Relaxed surfaces of PtAgRhO4 (Imma)

Miller indices refer to the conventional cell with roughly a = 6.3 Å, b = 6.2 Å, c = 8.8 Å. A slab's termination, or an adsorbate's site, needn't be the most stable one. Unless it was free, the lattice is the bulk crystal's, which may come from another functional.

A (101) slab (8 Ag, 32 O, 8 Pt and 8 Rh atoms), relaxed in r2SCAN with the first 14 atoms held:
56
Lattice="6.2852 0 0 0.0767 10.8416 0 0 0 24.708" pbc="T T F"
O 3.155 3.606 11.342
O 6.336 9.027 11.342
O 1.309 1.064 11.574
O 4.99 1.058 11.574
O 0.028 3.301 11.574
O 1.885 6.478 11.574
O 4.49 6.485 11.574
O 3.209 8.722 11.574
Ag 3.172 0.017 12.354
Ag 0.068 5.438 12.354
Pt 6.283 1.799 12.965
Pt 3.179 7.219 12.965
Ag 3.11 3.58 13.577
Ag 6.291 9.001 13.577
Ag 2.423 6.238 7.419
Ag 0.92 3.937 7.464
Pt 4.478 4.39 7.595
Pt 5.943 6.421 7.792
Ag 3.222 0.152 9.179
O 3.124 2.248 9.217
O 0.091 7.542 9.269
O 5.018 9.826 9.348
O 0.033 1.85 9.416
O 3.194 7.245 9.417
O 1.508 9.861 9.439
O 1.647 4.517 9.505
O 4.645 4.473 9.497
Rh 4.724 2.72 10.374
Pt 1.586 2.758 10.389
Rh 3.164 5.422 10.406
Rh 1.622 8.142 10.373
Pt 4.784 8.142 10.372
Rh 0.095 10.819 10.359
O 1.274 2.542 14.328
O 4.983 2.557 14.315
O 3.165 5.708 14.309
O 6.27 0.295 14.351
O 1.865 7.962 14.35
O 4.473 7.959 14.363
O 6.317 5.402 14.536
O 3.202 10.84 14.548
Pt 4.665 0.924 15.529
Rh 4.754 6.241 15.54
Pt 1.593 6.253 15.523
Rh 3.172 9.05 15.542
Rh 1.596 0.903 15.564
Rh 6.285 3.656 15.581
O 4.82 4.515 16.344
O 3.088 1.722 16.377
O 1.446 4.5 16.416
O 6.246 1.803 16.491
O 6.296 6.889 16.545
O 3.155 7.169 16.461
O 1.787 10.065 16.459
O 4.535 10.066 16.519
Ag 6.306 8.971 16.963

A (110) slab (12 Ag, 48 O, 12 Pt and 12 Rh atoms), relaxed in r2SCAN:
84
Lattice="8.886 0 0 0 8.8911 0 0 0 27.7356" pbc="T T F"
Ag 3.556 3.546 7.79
O 2.567 8.738 7.937
O 4.176 6.954 8.103
O 8.741 2.54 8.213
Pt 2.253 6.825 8.233
O 6.971 4.209 8.255
Rh 4.501 8.882 8.327
Rh 0.033 4.504 8.406
O 6.592 0.183 8.545
O 4.789 2.013 8.468
Pt 6.833 2.256 8.451
O 2.079 4.796 8.592
O 0.338 6.503 8.667
Ag 5.429 5.502 9.117
Ag 1.123 0.963 9.161
O 4.636 0.135 10.297
O 6.442 1.959 10.436
O 0.149 4.566 10.369
Rh 4.421 2.161 10.532
Pt 6.654 8.823 10.541
Pt 2.179 4.4 10.609
Rh 8.843 6.612 10.592
O 2.382 2.301 10.687
O 4.202 4.204 10.745
O 6.756 6.803 10.696
O 8.667 8.641 10.743
O 1.851 6.324 10.958
Ag 3.382 7.732 11.532
Ag 7.792 3.27 11.747
O 4.203 2.284 12.554
O 2.35 4.081 12.606
O 8.577 6.75 12.611
O 6.778 8.591 12.588
Pt 2.182 2.071 12.736
Rh 4.391 4.33 12.771
Pt 6.578 6.572 12.751
Rh 8.824 8.772 12.774
O 0.165 1.905 12.929
O 4.559 6.364 12.932
O 1.985 0.043 12.953
O 6.422 4.547 12.961
Ag 1.003 5.427 13.837
Ag 5.446 0.986 13.899
O 0.116 0.048 14.804
O 1.979 1.866 14.775
O 4.608 4.508 14.806
O 6.428 6.369 14.783
Rh 8.834 2.082 14.964
Pt 6.625 4.342 15
Rh 4.381 6.532 14.962
Pt 2.135 8.732 14.985
O 6.793 2.332 15.129
O 2.335 6.713 15.147
O 4.134 8.554 15.124
O 8.646 4.129 15.181
Ag 3.349 3.142 15.989
Ag 7.825 7.572 16.204
O 6.294 0.089 16.778
O 8.645 2.208 16.99
O 6.825 4.112 17.049
O 4.224 6.663 16.993
O 2.313 8.501 17.039
Pt 6.622 2.013 17.126
Rh 4.4 8.692 17.144
Rh 8.864 4.251 17.203
Pt 2.211 6.481 17.195
O 1.999 4.454 17.3
O 4.592 1.847 17.366
O 0.193 6.278 17.439
Ag 0.986 0.911 18.619
Ag 5.566 5.45 18.575
O 6.522 1.617 19.144
O 4.781 8.801 19.068
O 2.149 6.23 19.19
Rh 4.476 1.909 19.33
Pt 2.39 4.157 19.285
O 0.346 4.4 19.268
Rh 0.058 6.422 19.409
O 2.528 2.204 19.481
O 4.298 3.873 19.523
Pt 6.696 8.479 19.503
O 8.619 8.35 19.633
O 7.01 6.566 19.798
Ag 7.999 2.867 19.946

A (101) slab (4 Ag, 16 O, 4 Pt and 4 Rh atoms), relaxed in r2SCAN with the first 11 atoms held:
28
Lattice="6.2467 0 0 3.1233 5.4542 0 0 0 24.0968" pbc="T T F"
O 4.685 4.53 10.731
O 3.396 1.665 10.962
O 5.974 1.665 10.962
O 7.808 4.855 10.963
Ag 7.808 2.761 11.743
Pt 4.685 0.892 12.354
Ag 4.685 4.478 12.965
O 3.396 0.12 13.746
O 5.974 0.12 13.746
O 4.685 2.383 13.745
O 1.562 2.709 13.977
Pt 4.685 4.855 7.134
Ag 7.808 2.733 8.198
O 1.562 0.623 8.641
O 3.376 3.745 8.66
O 5.994 3.745 8.66
O 4.685 0.92 8.812
Pt 4.685 2.726 9.767
Rh 6.257 5.451 9.781
Rh 9.36 5.451 9.781
Pt 7.808 4.497 14.941
Rh 3.098 1.794 14.955
Rh 6.272 1.794 14.955
O 4.685 0.852 15.896
O 1.562 1.074 15.859
O 2.942 3.469 15.92
O 6.428 3.469 15.92
Ag 4.685 4.52 16.516

A (001) slab (12 Ag, 48 O, 12 Pt and 12 Rh atoms), relaxed in r2SCAN with the first 30 atoms held:
84
Lattice="6.327 0 0 0 12.4934 0 0 0 27.729" pbc="T T F"
Ag 3.163 1.562 11.643
Ag 3.163 7.808 11.643
O 1.313 4.685 12.497
O 5.014 4.685 12.497
O 1.313 10.932 12.497
O 5.014 10.932 12.497
Rh 0 0 12.697
Rh 0 3.123 12.697
Rh 0 6.247 12.697
Rh 0 9.37 12.697
O 1.313 1.562 12.897
O 5.014 1.562 12.897
O 1.313 7.808 12.897
O 5.014 7.808 12.897
Ag 3.163 4.685 13.751
Ag 3.163 10.932 13.751
O 0 0.273 14.741
O 0 2.851 14.741
O 0 6.519 14.741
O 0 9.097 14.741
Pt 1.582 1.562 14.918
Pt 4.745 1.562 14.918
Pt 1.582 7.808 14.918
Pt 4.745 7.808 14.918
O 3.163 0.273 15.096
O 3.163 2.851 15.096
O 3.163 6.519 15.096
O 3.163 9.097 15.096
Ag 0 4.685 16.086
Ag 0 10.932 16.086
Ag 0 10.243 7.572
O 1.951 1.566 8.22
O 4.376 1.566 8.22
O 1.958 7.779 8.174
O 4.369 7.779 8.174
Rh 3.163 0.062 8.348
Rh 3.163 6.226 8.332
Rh 3.163 3.105 8.352
Rh 3.163 9.292 8.363
O 1.842 4.67 8.459
O 4.485 4.67 8.459
O 1.858 10.914 8.457
O 4.469 10.914 8.457
Ag 0 7.709 8.851
Ag 0 1.575 8.97
O 3.163 3.401 10.309
O 3.163 5.965 10.294
O 3.163 9.651 10.32
O 3.163 12.208 10.309
Pt 1.565 4.683 10.467
Pt 4.762 4.683 10.467
Pt 1.567 10.93 10.482
Pt 4.76 10.93 10.482
O 0 3.384 10.642
O 0 5.984 10.635
O 0 9.632 10.644
O 0 12.229 10.64
O 1.833 1.562 16.942
O 4.494 1.562 16.942
O 1.834 7.808 16.955
O 4.492 7.808 16.955
Rh 3.163 0.012 17.144
Rh 3.163 3.111 17.144
Rh 3.163 6.232 17.135
Rh 3.163 9.385 17.135
O 1.893 4.668 17.269
O 4.434 4.668 17.269
O 1.893 10.949 17.268
O 4.434 10.949 17.268
Ag 0 1.56 18.367
Ag 0 7.81 18.615
O 3.163 3.304 19.151
O 3.163 5.857 19.173
O 3.163 9.76 19.172
O 3.163 12.313 19.151
Pt 1.541 4.584 19.334
Pt 4.786 4.584 19.334
Pt 1.541 11.033 19.335
Pt 4.786 11.033 19.335
O 0 3.401 19.603
O 0 5.824 19.556
O 0 9.793 19.559
O 0 12.216 19.606
Ag 3.163 7.809 19.867

A (121) slab (8 Ag, 32 O, 8 Pt and 8 Rh atoms), relaxed in r2SCAN with the first 22 atoms held:
56
Lattice="6.2852 0 0 -3.097 10.4595 0 0 0 25.0784" pbc="T T F"
Pt 0.042 4.77 10.712
Rh 3.185 4.77 10.712
Rh 1.636 10 10.712
Ag 1.561 1.481 11.029
O 4.765 3.502 11.094
O 1.606 3.678 11.434
O 0.34 8.652 11.554
O 2.945 8.651 11.56
Pt 1.634 7.155 12.048
O 0.323 5.659 12.536
O 2.928 5.658 12.542
O 4.759 0.173 12.663
O 1.601 0.349 13.002
Ag 4.804 2.37 13.067
Rh 1.632 4.311 13.384
Rh 0.084 9.54 13.384
Pt 3.226 9.54 13.384
Ag -1.539 6.251 13.7
O 1.664 8.272 13.765
O -1.494 8.449 14.105
O 0.337 2.963 14.225
O 2.942 2.962 14.231
O -0.517 6.341 7.015
O 1.374 0.921 7.159
O 4.522 1.25 7.711
Pt -0.171 10.422 7.902
Ag 0.701 7.659 7.955
Rh 3.048 10.453 7.996
Ag 1.774 2.802 8.051
Rh -1.405 5.224 8.073
O -1.72 9.215 8.211
O 1.44 9.432 8.782
O -0.217 3.841 8.865
O 3.448 3.857 8.929
Pt 4.716 2.347 9.401
O -0.239 0.838 9.802
O -1.543 5.864 9.975
Ag -1.452 8.265 10.176
O 3.549 1.041 10.285
O 1.598 6.056 10.317
Pt 1.632 1.472 14.742
O -2.807 10.437 15.21
O -0.196 10.415 15.246
O 1.648 4.96 15.296
O -1.464 5.073 15.605
Ag 1.719 7.173 15.899
Rh 0.061 3.824 16.016
Rh -1.491 8.988 16.032
Pt 3.216 3.907 16.051
Ag 4.732 0.783 16.21
O 1.665 2.606 16.438
O 4.791 2.863 16.73
O -0.274 7.664 16.718
Pt -1.95 6.627 16.867
O 3.653 8.401 17.42
O 3.26 5.211 17.536

A (100) slab (8 Ag, 32 O, 8 Pt and 8 Rh atoms), relaxed in r2SCAN with the first 22 atoms held:
56
Lattice="6.2467 0 0 0 8.886 0 0 0 26.7853" pbc="T T F"
Rh 0 0 11.945
Rh 3.123 0 11.945
O 3.396 2.044 11.945
O 5.974 2.044 11.945
Ag 1.562 3.389 11.945
Ag 4.685 5.497 11.945
O 0.273 6.842 11.945
O 2.851 6.842 11.945
O 4.685 0.2 13.258
O 1.562 8.686 13.258
Pt 4.685 2.222 13.527
Pt 1.562 6.665 13.527
O 4.685 4.243 13.796
O 1.562 4.643 13.796
Ag 1.562 1.054 15.109
O 3.396 2.399 15.109
O 5.974 2.399 15.109
Rh 0 4.443 15.109
Rh 3.123 4.443 15.109
O 0.273 6.487 15.109
O 2.851 6.487 15.109
Ag 4.685 7.832 15.109
Pt 3.32 1.038 7.573
Ag 0.484 1.057 7.59
O 1.57 4.157 7.615
O 4.724 4.773 7.651
Pt 2.004 7.859 7.883
Ag 4.979 7.933 8.42
Rh 0.016 4.459 8.709
Rh 3.134 4.462 8.669
O 0.434 6.537 8.707
O 3.272 2.392 8.943
O 6.057 2.534 8.96
O 3.018 6.468 8.952
O 4.658 4.278 10.095
O 1.567 4.639 10.088
Pt 4.684 2.246 10.362
Pt 1.586 6.654 10.39
O 4.694 0.207 10.626
O 1.562 8.679 10.676
O 4.685 4.191 16.434
O 1.562 4.695 16.434
Pt 4.685 2.166 16.701
Pt 1.562 6.72 16.701
O 4.685 0.154 16.945
O 1.562 8.731 16.944
Ag 1.561 3.212 18.045
Ag 4.685 5.673 18.049
O 3.305 1.94 18.071
O 6.064 1.94 18.072
O 0.182 6.945 18.071
O 2.941 6.945 18.072
Rh 0 -0.001 18.309
Rh 3.124 0 18.309
O 1.561 0.211 19.417
O 4.685 8.673 19.417

A (100) slab (8 Ag, 32 O, 8 Pt and 8 Rh atoms), relaxed in r2SCAN with the first 22 atoms held:
56
Lattice="6.2467 0 0 0 8.886 0 0 0 26.7853" pbc="T T F"
Rh 0 0 11.945
Rh 3.123 0 11.945
O 3.396 2.044 11.945
O 5.974 2.044 11.945
Ag 1.562 3.389 11.945
Ag 4.685 5.497 11.945
O 0.273 6.842 11.945
O 2.851 6.842 11.945
O 4.685 0.2 13.258
O 1.562 8.686 13.258
Pt 4.685 2.222 13.527
Pt 1.562 6.665 13.527
O 4.685 4.243 13.796
O 1.562 4.643 13.796
Ag 1.562 1.054 15.109
O 3.396 2.399 15.109
O 5.974 2.399 15.109
Rh 0 4.443 15.109
Rh 3.123 4.443 15.109
O 0.273 6.487 15.109
O 2.851 6.487 15.109
Ag 4.685 7.832 15.109
Ag 0.414 1.098 7.487
Pt 3.255 1.026 7.573
O 1.566 4.174 7.608
O 4.72 4.75 7.642
Pt 1.9 7.887 7.912
Ag 4.958 7.96 8.417
Rh 0.009 4.455 8.714
Rh 3.127 4.466 8.669
O 0.402 6.538 8.726
O 3.273 2.388 8.939
O 3.001 6.487 8.932
O 6.085 2.532 8.983
O 4.654 4.276 10.093
O 1.566 4.643 10.087
Pt 4.686 2.244 10.357
Pt 1.584 6.655 10.392
O 4.695 0.205 10.624
O 1.563 8.681 10.683
O 4.685 4.193 16.432
O 1.562 4.693 16.431
Pt 4.685 2.166 16.702
Pt 1.562 6.72 16.703
O 4.685 0.156 16.944
O 1.562 8.73 16.943
Ag 1.562 3.209 18.048
Ag 4.685 5.676 18.049
O 3.307 1.942 18.075
O 6.063 1.942 18.076
O 0.184 6.944 18.076
O 2.94 6.944 18.076
Rh 0 0 18.311
Rh 3.124 0 18.311
O 1.562 0.214 19.419
O 4.685 8.672 19.419

A (103) slab (8 Ag, 32 O, 8 Pt and 8 Rh atoms), relaxed in r2SCAN with the first 22 atoms held:
56
Lattice="6.2467 0 0 3.1233 10.479 0 0 0 25.1304" pbc="T T F"
Pt 1.562 0.491 10.714
Rh 3.123 5.73 10.714
Rh 6.247 5.73 10.714
Ag 4.685 2.418 11.101
O 1.562 4.456 11.09
O 4.685 4.626 11.452
O 3.396 9.612 11.546
O 5.974 9.612 11.546
Pt 4.685 8.105 12.056
O 3.396 6.597 12.565
O 5.974 6.597 12.565
O 1.562 1.104 12.659
O 4.685 1.274 13.021
Ag 1.562 3.312 13.01
Rh 0 0 13.397
Rh 3.123 0 13.397
Pt 4.685 5.239 13.397
Ag 7.808 7.167 13.784
O 4.685 9.205 13.773
O 7.808 9.375 14.135
O 3.396 3.882 14.229
O 5.974 3.882 14.229
O 7.94 7.373 6.567
O 4.666 2.066 7.371
O 1.53 2.305 7.649
Ag 4.671 4.15 7.864
Rh 3.138 1.072 8.063
Rh 6.191 1.07 8.063
Pt 2.025 6.6 8.09
Ag 3.976 8.34 8.448
O 7.78 10.383 8.421
O 4.675 10.38 8.756
O 2.809 4.864 8.897
O 6.412 4.801 8.971
Pt 1.517 3.397 9.358
O 6.509 1.84 9.874
O 2.843 1.857 9.86
O 7.785 6.822 10.086
Ag 7.802 9.083 10.126
O 4.686 7.017 10.324
Pt 4.688 2.374 14.749
O 3.345 0.924 15.235
O 5.951 0.858 15.223
O 4.676 5.84 15.315
O 7.872 5.887 15.628
Ag 4.758 8.149 15.937
Rh 3.12 4.675 16.054
Rh 6.268 4.719 16.117
Pt 7.724 10.012 16.116
Ag 1.507 1.504 16.37
O 4.699 3.435 16.48
O 1.526 3.659 16.646
O 2.685 8.585 16.708
Pt 7.447 7.322 16.965
O 6.098 6.032 17.437
O 6.6 9.105 17.376
